Relaxed structures: R-3m RbNdS2(0001) on P63mc CdSe(10-10)

2 cells of RbNdS2(0001) on 1 of CdSe(10-10), with [11-20] along [1-210]; the film is strained by +3.2% and −3.0% in the plane and +0.2% along its normal. The learned potential PET-MAD placed the film on the substrate, for up to three pairs of terminations. DFT then relaxed up to 6 Å on each side of the interface, with the rest of the substrate held and the rest of the film rigid, and the same atoms of each slab alone.

The interface (12 Cd, 6 Nd, 6 Rb, 12 S and 12 Se atoms), relaxed in r2SCAN+rVV10:
48
Lattice="4.3285 0 0 0 7.0487 0 0 0 60.48" pbc="T T F"
Se 2.163 4.154 7.782
Cd 2.167 6.536 8.618
Cd 0 3.524 9.13
Se 0.001 0.805 9.249
Se 4.328 4.354 11.684
Cd 0.001 7.003 11.769
Se 2.164 0.87 12.961
Cd 2.164 3.523 12.961
Se 2.164 4.394 15.46
Cd 2.164 7.047 15.46
Se 0 0.87 16.71
Cd 0 3.523 16.71
Se 0 4.394 19.209
Cd 0 7.047 19.209
Se 2.164 0.87 20.459
Cd 2.164 3.523 20.459
Se 2.164 4.394 22.958
Cd 2.164 7.047 22.958
Se 0 0.854 24.198
Cd 0 3.514 24.19
Cd 0.013 7.023 26.693
Se 0.01 4.279 26.757
Cd 2.175 2.981 27.475
Se 2.177 0.528 28.084
Rb 0.029 5.685 30.295
S 0.035 0.952 32.337
S 2.197 4.493 32.26
Nd 0.034 3.332 33.79
Nd 2.199 6.892 33.827
S 2.199 2.23 35.338
S 0.035 5.715 35.349
Rb 0.036 1.096 37.626
Rb 2.2 4.62 37.626
S 0.035 3.42 39.925
S 2.199 6.944 39.925
Nd 2.201 2.271 41.452
Nd 0.037 5.795 41.452
S 0.037 1.12 42.982
S 2.201 4.644 42.982
Rb 0.036 3.446 45.279
Rb 2.2 6.97 45.279
S 2.197 2.297 47.537
S 0.033 5.863 47.534
Nd 0.032 1.194 49.133
Nd 2.196 4.689 49.093
S 2.198 0.027 50.702
S 0.036 3.58 50.659
Rb 0.036 5.948 52.688

The strained slab of R-3m RbNdS2(0001) alone (6 Nd, 6 Rb and 12 S atoms), relaxed in r2SCAN+rVV10:
24
Lattice="4.3285 0 0 0 7.0487 0 0 0 35.84" pbc="T T F"
Rb 0.048 5.621 6.783
S 2.212 4.488 8.726
S 0.048 0.937 8.773
Nd 0.047 3.316 10.258
Nd 2.212 6.88 10.291
S 2.212 2.22 11.796
S 0.048 5.705 11.806
Rb 0.049 1.09 14.095
Rb 2.214 4.614 14.095
S 0.048 3.414 16.395
S 2.212 6.938 16.395
Nd 2.214 2.264 17.922
Nd 0.05 5.789 17.922
S 0.05 1.114 19.452
S 2.214 4.638 19.452
Rb 0.049 3.439 21.748
Rb 2.214 6.964 21.748
S 2.211 2.291 24.006
S 0.047 5.857 24.004
Nd 0.045 1.187 25.602
Nd 2.209 4.683 25.562
S 0.049 3.573 27.128
S 2.211 0.021 27.171
Rb 0.049 5.941 29.157
